Relaxed crystal structures

RhAsS (P213), relaxed in r2SCAN+rVV10:
{"group": "P2_13", "cell": {"a": 5.79}, "sites": [["Rh", "4a", 0.2528, 0.2528, 0.2528], ["As", "4a", 0.6344, 0.6344, 0.6344], ["S", "4a", 0.863, 0.863, 0.863]]}

Sb2AsS2 (C2/m), relaxed in r2SCAN:
{"group": "C2/m", "cell": {"a": 11.102, "b": 3.957, "c": 12.957, "beta": 116.23}, "sites": [["Sb", "4i", 0.0469, 0, 0.331], ["Sb", "4i", 0.1948, 0, 0.1011], ["As", "4i", 0.3977, 0, 0.5131], ["S", "4i", 0.2012, 0, 0.7388], ["S", "4i", 0.3968, 0, 0.0713]]}

CoAsS (P213), relaxed in r2SCAN+rVV10:
{"group": "P2_13", "cell": {"a": 5.542}, "sites": [["Co", "4a", 0.0068, 0.0068, 0.0068], ["As", "4a", 0.3795, 0.3795, 0.3795], ["S", "4a", 0.6178, 0.6178, 0.6178]]}

SrAs2S4 (P1), relaxed in r2SCAN+rVV10:
{"group": "P1", "cell": {"a": 5.603, "b": 5.899, "c": 5.853, "alpha": 102.33, "beta": 92.82, "gamma": 108.13}, "sites": [["Sr", "1a", 0, 0, 0], ["As", "1a", 0.427, 0.8436, 0.4466], ["As", "1a", 0.7703, 0.42, 0.2959], ["S", "1a", 0.0127, 0.8449, 0.4764], ["S", "1a", 0.3704, 0.435, 0.3946], ["S", "1a", 0.4677, 0.8957, 0.0878], ["S", "1a", 0.8062, 0.4319, 0.9321]]}

As2S3 (P21/c), relaxed in r2SCAN+rVV10:
{"group": "P2_1/c", "cell": {"a": 4.28, "b": 9.634, "c": 12.196, "beta": 110.07}, "sites": [["As", "4e", 0.0992, 0.3075, 0.2342], ["As", "4e", 0.3762, 0.179, 0.0129], ["S", "4e", 0.0569, 0.7061, 0.1224], ["S", "4e", 0.1672, 0.1028, 0.1517], ["S", "4e", 0.3865, 0.6222, 0.9007]]}

NaAsS2 (P21/c), relaxed in r2SCAN+rVV10:
{"group": "P2_1/c", "cell": {"a": 5.779, "b": 11.307, "c": 5.565, "beta": 92.24}, "sites": [["Na", "4e", 0.008, 0.1245, 0.2691], ["As", "4e", 0.4558, 0.1425, 0.77], ["S", "4e", 0.0807, 0.1245, 0.7733], ["S", "4e", 0.4813, 0.6582, 0.1426]]}

AgAsS2 (R-3), relaxed in r2SCAN+rVV10:
{"group": "R-3", "cell": {"a": 13.91, "c": 9.128}, "sites": [["Ag", "18f", 0.0004, 0.4169, 0.1777], ["As", "18f", 0.0447, 0.8814, 0.8072], ["S", "18f", 0.0247, 0.5835, 0.3315], ["S", "18f", 0.0426, 0.8826, 0.3158]]}
